Relaxed structures from a DFT study of these cases:
- a Ga dangling bond (backed by three N) with added Cl near the interface of Al2SiO5 on GaN(0001)
- a Ga dangling bond (backed by three N) near the interface of Al2SiO5 on GaN(0001)

They can include metastable forms and reference structures, such as a clean host or a free molecule. Learned potentials proposed many of the starting structures, and made any amorphous part.

A periodic cell (Al30ClGa75H3N75O76Si15, charge +1, net moment 1 μB), relaxed in HSE06:
275
Lattice="11.4785 0 0 -0.4415 11.47 0 0.5053 -0.5656 23.5528" pbc="T T T"
N 3.584 0.924 0.026
N 0.988 10.135 0.04
N 0.459 1.661 0.052
N 2.688 3.962 0.081
N 8.061 5.553 0.077
N 10.271 7.844 0.051
N 7.229 8.602 0.065
N 9.376 10.87 0.08
Ga 8.459 0.724 0.507
Ga 5.379 1.495 0.492
Ga 7.56 3.737 0.549
Ga 3.627 7.536 0.527
Ga 10.679 3.01 0.625
Ga 4.495 4.515 0.578
Ga 1.397 5.289 0.6
Ga 9.871 5.997 0.583
Ga 6.688 6.821 0.63
Ga 0.573 8.33 0.64
Ga 5.841 9.834 0.566
Ga 2.812 10.556 0.581
Ga 2.236 2.191 0.675
Ga 8.936 9.081 0.719
Ga -0.337 11.38 0.709
N 8.467 0.695 2.482
N 5.394 1.453 2.473
N 7.59 3.747 2.513
N 4.505 4.506 2.546
N 9.819 6.045 2.549
N 3.61 7.569 2.526
N 5.842 9.889 2.529
N 2.754 10.626 2.548
N 2.29 2.2 2.602
N 10.683 2.99 2.575
N 1.418 5.302 2.558
N 6.716 6.816 2.584
N 0.554 8.34 2.576
N 8.942 9.107 2.634
N -0.35 11.387 2.629
Ga 6.711 0.197 3.157
Ga 3.641 0.934 3.178
Ga 0.523 1.715 3.223
Ga 8.907 2.479 3.156
Ga 5.827 3.238 3.15
Ga 2.742 4.01 3.167
Ga 11.136 4.778 3.189
Ga 8.044 5.532 3.166
Ga 4.938 6.295 3.158
Ga 1.876 7.067 3.207
Ga 10.267 7.819 3.208
Ga 7.152 8.6 3.19
Ga 4.074 9.346 3.161
Ga 1 10.121 3.214
Ga 9.346 10.906 3.209
N 6.719 0.198 5.121
N 3.634 0.949 5.146
N 8.92 2.481 5.114
N 5.831 3.245 5.112
N 2.741 4.014 5.128
N 11.138 4.782 5.139
N 8.046 5.536 5.128
N 4.941 6.304 5.12
N 7.154 8.608 5.147
N 4.07 9.365 5.135
N 0.537 1.723 5.171
N 1.863 7.079 5.157
N 10.259 7.843 5.159
N 0.987 10.135 5.17
N 9.359 10.909 5.157
Ga 7.596 3.75 5.747
Ga 4.506 4.522 5.748
Ga 6.706 6.81 5.737
Ga 11.572 -0.061 5.778
Ga 8.479 0.714 5.769
Ga 5.399 1.474 5.757
Ga 2.312 2.24 5.768
Ga 10.68 3.003 5.756
Ga 1.426 5.289 5.766
Ga 9.812 6.052 5.756
Ga 3.634 7.578 5.767
Ga 0.545 8.35 5.788
Ga 8.923 9.116 5.765
Ga 5.83 9.885 5.76
Ga 2.755 10.638 5.784
N 11.569 -0.047 7.743
N 8.492 0.72 7.725
N 5.401 1.482 7.716
N 2.319 2.252 7.74
N 10.688 3.015 7.706
N 7.6 3.744 7.706
N 4.503 4.525 7.705
N 1.429 5.304 7.715
N 9.822 6.066 7.707
N 6.702 6.811 7.691
N 3.631 7.58 7.723
N 8.924 9.127 7.731
N 5.829 9.892 7.727
N 0.544 8.372 7.751
N 2.748 10.644 7.779
Ga 6.728 0.214 8.338
Ga 3.649 0.982 8.333
Ga 0.535 1.756 8.329
Ga 11.15 4.79 8.34
Ga 8.045 5.54 8.283
Ga 10.252 7.846 8.334
Ga 7.147 8.587 8.31
Ga 8.944 2.501 8.366
Ga 5.826 3.275 8.351
Ga 2.747 4.054 8.378
Ga 4.942 6.293 8.359
Ga 1.867 7.078 8.368
Ga 4.082 9.336 8.357
Ga 0.956 10.155 8.367
Ga 9.359 10.916 8.355
N 8.059 5.536 10.207
N 6.74 0.228 10.28
N 3.661 0.97 10.345
N 0.546 1.784 10.266
N 8.973 2.503 10.338
N 5.813 3.286 10.309
N 11.158 4.809 10.282
N 4.932 6.282 10.309
N 1.847 7.102 10.3
N 10.248 7.865 10.308
N 7.136 8.571 10.264
N 9.362 10.912 10.342
N 2.731 4.079 10.351
N 4.066 9.325 10.364
N 0.952 10.202 10.403
Ga 2.768 10.636 10.711
Ga 9.802 6.059 10.827
Ga 8.891 9.107 10.812
Ga 5.443 1.493 10.922
Ga 2.303 2.282 10.854
Ga 7.604 3.784 10.862
Ga 6.711 6.764 10.856
Ga 0.535 8.362 10.937
Ga 5.856 9.894 10.882
Ga 11.541 0.05 10.954
Ga 8.488 0.726 10.961
Ga 10.73 3.058 10.982
Ga 4.493 4.539 11.046
Ga 1.394 5.354 11.011
Ga 3.607 7.513 11.039
O 9.716 5.764 12.649
O 6.796 6.265 12.611
O 6.128 10.101 12.627
O 11.211 0.725 12.687
O 2.315 2.125 12.707
O 7.631 3.679 12.724
O 0.727 8.236 12.732
O 5.529 1.696 12.805
O 11.187 3.317 12.85
O 3.552 6.98 12.772
O 8.47 0.881 12.854
O 4.179 4.066 12.889
O 1.101 5.556 12.896
Cl 8.609 9.136 13.071
Al 7.221 2.069 13.435
Al 0.716 1.975 13.489
Al 8.17 5.29 13.477
O 3.767 9.952 13.545
Al 3.919 2.13 13.589
Al 11.011 4.946 13.575
Al 9.892 0.091 13.761
Al 2.193 6.69 13.782
O 10.562 10.063 13.772
Si 5.375 9.826 13.999
Al 6.223 6.86 14.201
Si 0.333 8.892 14.162
Si 4.223 4.643 14.427
O 1.295 10.226 14.43
O 3.439 0.765 14.553
O 5.577 8.359 14.585
Si 2.829 10.666 14.638
O 9.234 4.422 14.676
O 7.921 6.698 14.67
O 5.546 5.391 14.817
O 1.498 7.785 14.996
O 10.662 7.965 15.012
O 7.192 2.322 15.101
O 4.007 3.144 15.115
O 2.95 5.471 15.074
O 5.764 10.913 15.123
O 0.764 1.753 15.167
O 9.711 0.588 15.378
O 11.31 5.468 15.367
Al 9 7.737 15.526
Si 9.88 4.926 16.042
O 3.418 10.302 16.14
Al 0.368 7.068 16.202
O 8.426 9.18 16.237
Al 1.027 0.86 16.567
Si 6.702 2.399 16.584
Al 5.535 -0.389 16.717
O 5.306 1.518 16.824
Al 3.601 2.462 16.798
O 9.307 6.314 16.77
Al 9.415 1.014 16.958
O 1.787 3.563 17.041
O 10.177 3.724 17.046
Al 2.79 5.12 16.964
O 0.724 10.63 16.981
O 6.665 3.85 17.225
O 2.638 1.06 17.355
O 1.506 6.3 17.356
O 7.794 1.536 17.529
O 11.226 8.136 17.507
Al 2.608 10.751 17.65
O 4.058 3.959 17.694
O 3.868 6.667 17.744
Si 8.058 9.615 17.722
O 11.182 1.403 17.819
Al 0.243 3.309 17.771
O 6.637 6.749 17.799
O 6.473 10.113 17.752
O 9.366 -0.413 18.125
Si 0.365 9.459 18.075
Al 8.325 6.672 18.308
O 1.994 9.149 18.369
O 4.212 10.927 18.376
Al 2.379 7.388 18.483
Al 5.595 4.108 18.58
Si 5.262 6.912 18.599
O 8.423 8.408 18.721
O 8.896 5.285 19.239
Al 10.672 0.171 19.254
O 11.389 4.013 19.349
O 4.954 8.334 19.342
Al 5.452 10.096 19.278
O 11.165 10.227 19.281
Al 7.522 1.725 19.407
O 9.149 2.513 19.469
O 6.187 2.818 19.624
O 5.342 5.574 19.587
Si 9.77 4.039 19.681
O 7.152 0.048 19.969
O 2.059 6.953 20.07
O 10.651 0.906 20.906
O 5.364 10.043 21.123
O 1.735 -0.38 21.299
O 7.627 1.956 21.349
O 1.424 2.544 21.296
O 10.048 3.812 21.324
O 2.321 4.717 21.3
O 9.379 7.312 21.286
O 4.601 2.608 21.412
O 6.358 7.479 21.353
O 2.932 9.057 21.373
O 8.048 9.831 21.36
Si 6.221 2.933 21.527
Al 0.442 4.214 21.482
O 6.687 4.471 21.499
Al 5.654 5.865 21.534
O 0.261 6.012 21.46
Si 2.414 6.341 21.506
O 4.045 6.683 21.52
Al 4.605 8.441 21.529
O 0.239 8.634 21.453
Si 6.78 10.795 21.504
Al 9.401 2.138 21.559
Al 0.818 0.981 21.75
Al 7.924 8.123 21.735
Al 3.039 3.198 21.79
Si 10.867 7.308 21.846
Si 1.517 9.587 21.819
H 4.042 0.36 22.561
H 8.522 4.99 22.612
H 9.88 10.228 22.616
N 7.188 -0.342 23.267
N 9.448 1.928 23.442
N 6.303 2.693 23.421
N 2.303 6.518 23.365
N 11.681 4.163 23.476
N 5.467 5.714 23.537
N 4.627 8.738 23.499

A periodic cell (Al30ClGa75H3N75O76Si15, charge +1, net moment 1 μB), relaxed in HSE06:
275
Lattice="11.4785 0 0 -0.4415 11.47 0 0.5053 -0.5656 23.5528" pbc="T T T"
N 3.579 0.932 0.026
N 0.985 10.138 0.045
N 0.462 1.668 0.07
N 2.692 3.969 0.086
N 8.063 5.556 0.082
N 10.272 7.846 0.058
N 7.227 8.609 0.055
N 9.371 10.875 0.08
Ga 8.449 0.722 0.509
Ga 5.373 1.5 0.492
Ga 3.625 7.541 0.532
Ga 10.682 3.015 0.641
Ga 7.561 3.741 0.558
Ga 4.498 4.521 0.582
Ga 1.4 5.296 0.609
Ga 9.871 6.001 0.594
Ga 6.689 6.829 0.631
Ga 0.574 8.332 0.648
Ga 5.837 9.839 0.563
Ga 2.808 10.564 0.587
Ga 2.238 2.2 0.687
Ga 8.932 9.084 0.72
Ga -0.342 11.384 0.717
N 8.457 0.698 2.483
N 5.384 1.46 2.471
N 7.583 3.752 2.517
N 4.499 4.511 2.548
N 3.604 7.574 2.524
N 5.833 9.895 2.524
N 2.747 10.632 2.547
N 2.284 2.206 2.609
N 10.679 2.994 2.585
N 1.415 5.306 2.564
N 9.815 6.049 2.556
N 6.709 6.823 2.582
N 0.55 8.344 2.58
N 8.936 9.112 2.635
N -0.357 11.391 2.632
Ga 6.699 0.202 3.159
Ga 3.633 0.939 3.187
Ga 0.519 1.717 3.235
Ga 8.9 2.483 3.161
Ga 5.818 3.241 3.157
Ga 2.737 4.012 3.182
Ga 11.133 4.781 3.199
Ga 8.036 5.538 3.167
Ga 4.93 6.301 3.161
Ga 1.872 7.071 3.215
Ga 10.263 7.826 3.216
Ga 7.143 8.608 3.192
Ga 4.065 9.352 3.164
Ga 0.994 10.127 3.22
Ga 9.339 10.911 3.215
N 6.7 0.207 5.12
N 3.617 0.953 5.147
N 8.91 2.489 5.116
N 5.816 3.249 5.116
N 2.729 4.011 5.142
N 11.132 4.781 5.144
N 8.033 5.544 5.125
N 4.927 6.309 5.121
N 7.139 8.617 5.146
N 4.054 9.369 5.129
N 0.528 1.722 5.18
N 1.855 7.082 5.162
N 10.253 7.851 5.167
N 0.977 10.142 5.167
N 9.349 10.918 5.161
Ga 7.58 3.758 5.744
Ga 9.803 6.053 5.747
Ga 6.691 6.818 5.735
Ga 11.567 -0.062 5.794
Ga 8.461 0.721 5.766
Ga 5.375 1.477 5.769
Ga 2.3 2.234 5.797
Ga 10.674 3.001 5.764
Ga 4.493 4.529 5.757
Ga 1.419 5.293 5.776
Ga 3.625 7.588 5.78
Ga 0.546 8.363 5.798
Ga 8.907 9.125 5.763
Ga 5.808 9.893 5.761
Ga 2.742 10.642 5.799
N 8.465 0.734 7.718
N 5.363 1.487 7.723
N 10.68 3.009 7.716
N 7.576 3.761 7.699
N 4.483 4.534 7.714
N 1.421 5.306 7.725
N 9.81 6.06 7.692
N 6.682 6.82 7.687
N 3.622 7.59 7.733
N 8.903 9.137 7.73
N 5.797 9.903 7.718
N 11.562 -0.054 7.757
N 2.294 2.238 7.773
N 0.552 8.387 7.756
N 2.73 10.645 7.766
Ga 6.695 0.222 8.329
Ga 8.919 2.519 8.346
Ga 5.803 3.275 8.345
Ga 11.141 4.789 8.331
Ga 8.028 5.558 8.271
Ga 10.255 7.847 8.284
Ga 7.109 8.604 8.291
Ga 9.341 10.939 8.339
Ga 3.62 0.948 8.396
Ga 0.51 1.737 8.367
Ga 2.732 4.042 8.384
Ga 4.925 6.303 8.37
Ga 1.864 7.083 8.377
Ga 4.045 9.357 8.402
Ga 0.971 10.173 8.434
N 8.047 5.573 10.197
N 10.253 7.861 10.232
N 7.102 8.597 10.247
N 6.693 0.246 10.266
N 0.49 1.742 10.332
N 8.937 2.545 10.312
N 5.796 3.292 10.304
N 11.15 4.802 10.278
N 4.924 6.283 10.329
N 1.847 7.095 10.322
N 9.305 10.951 10.327
N 3.619 0.937 10.38
N 2.712 4.054 10.363
N 4.049 9.328 10.36
N 0.951 10.215 10.446
Ga 8.873 9.12 10.674
Ga 7.578 3.828 10.833
Ga 9.804 6.077 10.791
Ga 8.421 0.778 10.915
Ga 5.385 1.496 10.912
Ga 2.272 2.246 10.862
Ga 6.701 6.798 10.854
Ga 0.526 8.379 10.892
Ga 5.814 9.909 10.887
Ga 11.482 -0.006 11.018
Ga 10.694 3.059 10.963
Ga 4.475 4.536 11.03
Ga 1.389 5.341 10.993
Ga 3.613 7.543 11.057
Ga 2.782 10.606 11.096
O 9.772 5.752 12.618
O 6.882 6.436 12.634
O 6.066 10.223 12.621
O 2.231 2.115 12.723
O 7.547 3.846 12.706
O 0.605 8.274 12.706
O 8.342 1.161 12.784
O 5.452 1.788 12.792
O 3.571 7.029 12.811
O 11.086 0.46 12.878
O 11.117 3.216 12.858
O 4.166 4.124 12.911
O 1.127 5.478 12.911
Cl 9.173 8.859 12.855
O 3.186 10.313 12.881
Al 7.085 2.273 13.406
Al 0.628 1.853 13.505
Al 8.221 5.379 13.456
Al 3.848 2.176 13.577
Al 11.008 4.875 13.563
Al 9.529 0.354 13.849
Al 2.312 6.469 13.812
Si 6.482 10.02 14.125
O 8.155 10.312 14.144
Al 6.352 6.984 14.237
Si 0.607 8.713 14.21
Si 2.775 10.733 14.367
Si 4.347 4.646 14.454
O 1.196 10.19 14.472
O 3.398 0.826 14.576
O 9.279 4.446 14.655
O 8.061 6.754 14.689
O 6.022 8.587 14.661
O 5.61 5.514 14.802
O 1.621 7.634 14.982
O 7.174 2.455 15.081
O 4.136 3.147 15.122
O 3.036 5.402 15.12
O 10.781 8.165 15.056
O 6.466 -0.322 15.157
O 0.801 1.765 15.182
O 11.321 5.52 15.354
O 9.752 0.854 15.455
Al 9.124 7.782 15.584
O 3.498 10.261 15.827
Si 9.908 4.937 16.04
Al 0.43 7.027 16.258
O 8.593 9.161 16.409
Al 5.59 -0.378 16.631
Al 1.061 0.861 16.57
Si 6.722 2.427 16.58
O 5.344 1.514 16.819
Al 3.666 2.408 16.773
O 9.384 6.333 16.799
O 0.748 10.606 16.941
O 1.816 3.534 17.045
O 10.22 3.722 17.026
Al 2.84 5.061 17.003
Al 9.461 1.119 17.071
O 6.671 3.87 17.244
O 2.702 0.997 17.281
O 1.566 6.256 17.374
Al 2.655 10.659 17.39
O 7.795 1.561 17.534
O 11.282 8.095 17.541
O 4.079 3.896 17.721
O 3.926 6.612 17.721
Al 0.279 3.304 17.785
O 6.701 6.779 17.805
Si 8.13 9.632 17.846
O 6.546 10.097 17.773
O 11.259 1.412 17.867
Si 0.429 9.442 18.057
O 9.405 -0.36 18.212
O 2.07 9.107 18.24
O 4.229 10.815 18.187
Al 8.378 6.698 18.348
Al 2.46 7.364 18.48
Al 5.607 4.09 18.604
Si 5.312 6.899 18.585
O 8.458 8.415 18.853
O 8.925 5.283 19.244
Al 5.439 10.073 19.225
Al 10.757 0.165 19.292
O 11.411 4.023 19.349
O 4.939 8.316 19.3
O 11.245 10.215 19.266
Al 7.542 1.73 19.415
O 9.181 2.509 19.427
O 6.205 2.814 19.643
O 5.378 5.572 19.581
Si 9.793 4.032 19.682
O 7.108 0.07 19.965
O 2.067 6.959 20.057
O 10.679 0.907 20.929
O 5.344 10.031 21.079
O 1.738 -0.376 21.314
O 7.661 1.975 21.343
O 1.439 2.55 21.306
O 10.064 3.798 21.322
O 2.325 4.724 21.297
O 9.378 7.302 21.3
O 6.352 7.49 21.344
O 8.03 9.844 21.346
O 4.614 2.627 21.415
O 2.918 9.045 21.369
Si 6.239 2.942 21.533
Al 0.455 4.218 21.494
O 6.7 4.482 21.503
Al 5.66 5.872 21.542
O 0.275 6.021 21.463
Si 2.411 6.35 21.503
O 4.046 6.682 21.509
Al 4.596 8.442 21.537
O 0.23 8.64 21.457
Si 6.752 10.795 21.486
Al 9.425 2.13 21.588
Al 7.923 8.133 21.721
Al 0.84 0.991 21.776
Al 3.051 3.209 21.797
Si 1.511 9.588 21.827
Si 10.867 7.309 21.856
H 4.031 0.369 22.561
H 8.522 4.994 22.616
H 9.879 10.234 22.616
N 7.172 -0.339 23.252
N 6.31 2.696 23.418
N 2.305 6.524 23.364
N 9.452 1.929 23.459
N 11.683 4.167 23.482
N 5.467 5.721 23.536
N 4.621 8.745 23.495

A periodic cell (Al30ClGa75H3N75O76Si15), relaxed in HSE06:
275
Lattice="11.4785 0 0 -0.4415 11.47 0 0.5053 -0.5656 23.5528" pbc="T T T"
N 3.575 0.884 0.031
N 7.215 8.581 0.049
N 0.463 1.642 0.061
N 2.7 3.927 0.051
N 8.055 5.524 0.094
N 10.265 7.829 0.063
N 0.97 10.104 0.062
N 9.356 10.849 0.074
Ga 8.43 0.693 0.499
Ga 5.366 1.47 0.5
Ga 4.512 4.467 0.546
Ga 3.624 7.475 0.536
Ga 10.683 2.984 0.639
Ga 7.543 3.706 0.56
Ga 1.409 5.257 0.588
Ga 9.868 5.973 0.588
Ga 6.681 6.798 0.62
Ga 5.824 9.797 0.573
Ga 2.803 10.512 0.594
Ga 2.239 2.164 0.67
Ga 0.575 8.291 0.654
Ga 8.917 9.056 0.718
Ga -0.353 11.358 0.712
N 8.462 0.648 2.485
N 5.393 1.411 2.484
N 7.587 3.703 2.526
N 4.514 4.456 2.533
N 3.618 7.514 2.532
N 5.84 9.841 2.539
N 2.297 2.156 2.6
N 10.689 2.946 2.588
N 1.43 5.253 2.554
N 9.825 6.003 2.556
N 6.717 6.775 2.581
N 0.561 8.29 2.588
N 8.941 9.065 2.638
N 2.758 10.576 2.558
N -0.352 11.343 2.631
Ga 6.708 0.147 3.167
Ga 3.644 0.885 3.189
Ga 0.533 1.667 3.229
Ga 8.907 2.43 3.159
Ga 5.825 3.191 3.166
Ga 2.756 3.961 3.172
Ga 11.148 4.734 3.191
Ga 8.044 5.491 3.165
Ga 4.944 6.242 3.164
Ga 1.888 7.016 3.217
Ga 10.272 7.778 3.216
Ga 7.151 8.555 3.201
Ga 4.076 9.291 3.175
Ga 1.002 10.076 3.219
Ga 9.345 10.862 3.219
N 6.726 0.133 5.133
N 8.929 2.418 5.123
N 5.836 3.185 5.131
N 2.76 3.95 5.136
N 11.159 4.721 5.139
N 8.053 5.483 5.126
N 4.953 6.246 5.129
N 4.082 9.298 5.147
N 3.645 0.884 5.154
N 0.556 1.654 5.176
N 1.889 7.02 5.165
N 10.277 7.789 5.169
N 7.162 8.55 5.158
N 1.003 10.078 5.167
N 9.371 10.851 5.169
Ga 10.702 2.936 5.749
Ga 7.606 3.697 5.748
Ga 9.824 5.99 5.746
Ga 11.592 -0.133 5.797
Ga 8.483 0.646 5.783
Ga 5.406 1.405 5.777
Ga 2.329 2.173 5.787
Ga 4.519 4.473 5.774
Ga 1.45 5.232 5.771
Ga 6.713 6.753 5.754
Ga 3.656 7.518 5.81
Ga 0.577 8.297 5.798
Ga 8.93 9.056 5.777
Ga 5.835 9.819 5.789
Ga 2.769 10.569 5.808
N 8.498 0.637 7.747
N 5.413 1.396 7.735
N 10.723 2.928 7.695
N 7.615 3.688 7.707
N 4.524 4.478 7.737
N 1.466 5.238 7.715
N 9.84 5.984 7.688
N 6.714 6.746 7.706
N 0.602 8.311 7.75
N 8.939 9.048 7.741
N 11.599 -0.144 7.762
N 2.34 2.17 7.758
N 3.67 7.509 7.772
N 5.84 9.809 7.753
N 2.773 10.557 7.776
Ga 0.557 1.654 8.344
Ga 8.967 2.434 8.324
Ga 5.833 3.196 8.335
Ga 11.185 4.715 8.304
Ga 8.059 5.494 8.292
Ga 10.309 7.769 8.288
Ga 6.728 0.116 8.372
Ga 3.656 0.868 8.381
Ga 2.768 3.974 8.39
Ga 4.982 6.238 8.444
Ga 1.903 7.009 8.403
Ga 7.159 8.511 8.351
Ga 9.384 10.834 8.365
Ga 4.089 9.276 8.451
Ga 1.016 10.085 8.451
N 11.214 4.718 10.227
N 8.077 5.493 10.22
N 10.338 7.767 10.211
N 6.728 0.112 10.344
N 3.662 0.855 10.342
N 0.556 1.647 10.292
N 8.999 2.444 10.282
N 5.825 3.199 10.285
N 1.896 7.014 10.345
N 7.168 8.484 10.303
N 2.761 3.982 10.367
N 5.006 6.222 10.435
N 4.105 9.245 10.418
N 9.361 10.83 10.366
N 1.014 10.125 10.468
Ga 2.33 2.165 10.84
Ga 7.623 3.717 10.762
Ga 9.864 5.983 10.773
Ga 8.948 8.99 10.771
Ga 8.484 0.682 10.882
Ga 5.408 1.408 10.894
Ga 10.773 2.981 10.913
Ga 11.549 -0.087 11.006
Ga 4.521 4.46 11.045
Ga 1.424 5.26 11.017
Ga 6.794 6.706 11.044
Ga 0.58 8.291 10.96
Ga 5.877 9.771 10.991
Ga 3.64 7.463 11.14
Ga 2.841 10.549 11.12
O 9.823 5.466 12.527
O 7.522 3.658 12.62
O 8.334 1.043 12.739
O 2.363 2.007 12.695
O 11.303 3.1 12.731
O 5.461 1.704 12.769
O 7.11 6.298 12.848
O 0.765 8.261 12.787
Cl 9.27 8.253 12.808
O 6.191 9.607 12.778
O 11.182 0.402 12.852
O 4.232 4.137 12.933
O 1.13 5.421 12.906
O 3.475 7.032 12.897
O 3.38 10.47 12.893
Al 7.08 2.134 13.363
Al 8.367 4.986 13.413
Al 0.756 1.777 13.469
Al 3.926 2.224 13.591
Al 11.066 4.706 13.568
Al 9.635 0.47 13.804
Al 2.141 6.553 13.869
Si 6.811 9.879 14.192
O 8.394 10.41 14.16
Si 0.647 8.834 14.275
O 1.345 10.283 14.406
Si 2.908 10.817 14.387
O 9.579 4.036 14.484
Si 4.284 4.765 14.466
Al 6.791 6.727 14.552
O 3.574 0.904 14.685
O 5.438 5.739 14.904
O 7.244 8.419 14.944
O 7.189 2.407 15.024
O 0.973 1.809 15.133
O 4.216 3.228 15.119
O 2.906 5.396 15.114
O 8.189 5.778 15.067
O 1.432 7.656 15.112
O 10.711 8.683 15.06
O 11.101 5.693 15.205
Al 9.037 9.116 15.222
O 6.019 10.831 15.166
O 9.865 1.162 15.312
Si 9.612 5.124 15.798
O 3.536 10.266 15.856
Al 11.512 7.037 16.411
Si 6.751 2.409 16.535
Al 1.105 1.079 16.638
Al 9.586 2.015 16.715
Al 3.835 2.346 16.686
O 8.923 9.882 16.731
Al 5.193 10.985 16.682
O 5.448 1.418 16.785
O 10.004 3.788 16.895
O 0.772 10.773 16.894
O 1.612 3.662 17.042
Al 2.705 5.081 17.006
O 9.625 6.369 16.964
O 6.56 3.859 17.142
O 2.758 1.1 17.317
O 7.952 1.686 17.416
O 1.391 6.298 17.377
Al 2.63 10.73 17.382
O 11.203 8.287 17.62
O 4 3.835 17.705
O 3.812 6.611 17.72
O 6.651 6.799 17.719
O 11.176 1.642 17.791
Al 11.587 3.574 17.781
O 6.502 10.16 17.838
Si 0.366 9.649 18.033
Si 8.135 9.904 18.107
O 4.181 10.812 18.207
Al 8.38 6.783 18.256
O 1.991 9.213 18.262
Al 2.31 7.421 18.429
Si 5.258 6.878 18.527
Al 5.57 4.02 18.574
O 8.364 8.479 18.838
O 9.041 -0.132 18.867
O 11.185 10.538 19.167
Al 10.628 0.458 19.258
Al 7.67 1.548 19.339
O 8.758 5.354 19.291
O 4.924 8.287 19.284
Al 5.341 10.067 19.285
O 9.191 2.585 19.442
O 11.27 4.205 19.365
O 5.367 5.533 19.517
O 6.321 2.745 19.567
Si 9.66 4.142 19.752
O 6.8 0.089 20.049
O 2.047 6.956 20.025
O 10.709 1.022 20.97
O 5.254 9.944 21.152
O 1.786 -0.394 21.34
O 7.706 1.895 21.324
O 1.445 2.547 21.277
O 4.631 2.686 21.314
O 2.285 4.72 21.283
O 9.365 7.318 21.309
O 6.329 7.436 21.349
O 7.924 9.839 21.336
Si 6.283 2.888 21.415
O 10.008 3.863 21.373
O 0.179 8.678 21.446
O 2.876 8.924 21.425
Al 0.432 4.233 21.483
O 6.733 4.434 21.459
Al 5.662 5.807 21.49
O 0.287 6.05 21.486
Si 2.381 6.35 21.472
O 4.033 6.605 21.489
Si 6.638 10.773 21.512
Al 9.433 2.16 21.619
Al 4.576 8.351 21.562
Al 3.056 3.212 21.748
Al 7.886 8.124 21.698
Al 0.863 0.982 21.755
Si 1.497 9.562 21.844
Si 10.852 7.327 21.86
H 4.028 0.306 22.566
H 8.515 4.957 22.629
H 9.873 10.208 22.61
N 7.137 -0.38 23.283
N 6.312 2.644 23.38
N 2.304 6.49 23.366
N 9.444 1.91 23.485
N 11.681 4.141 23.477
N 5.471 5.669 23.516
N 4.609 8.681 23.523
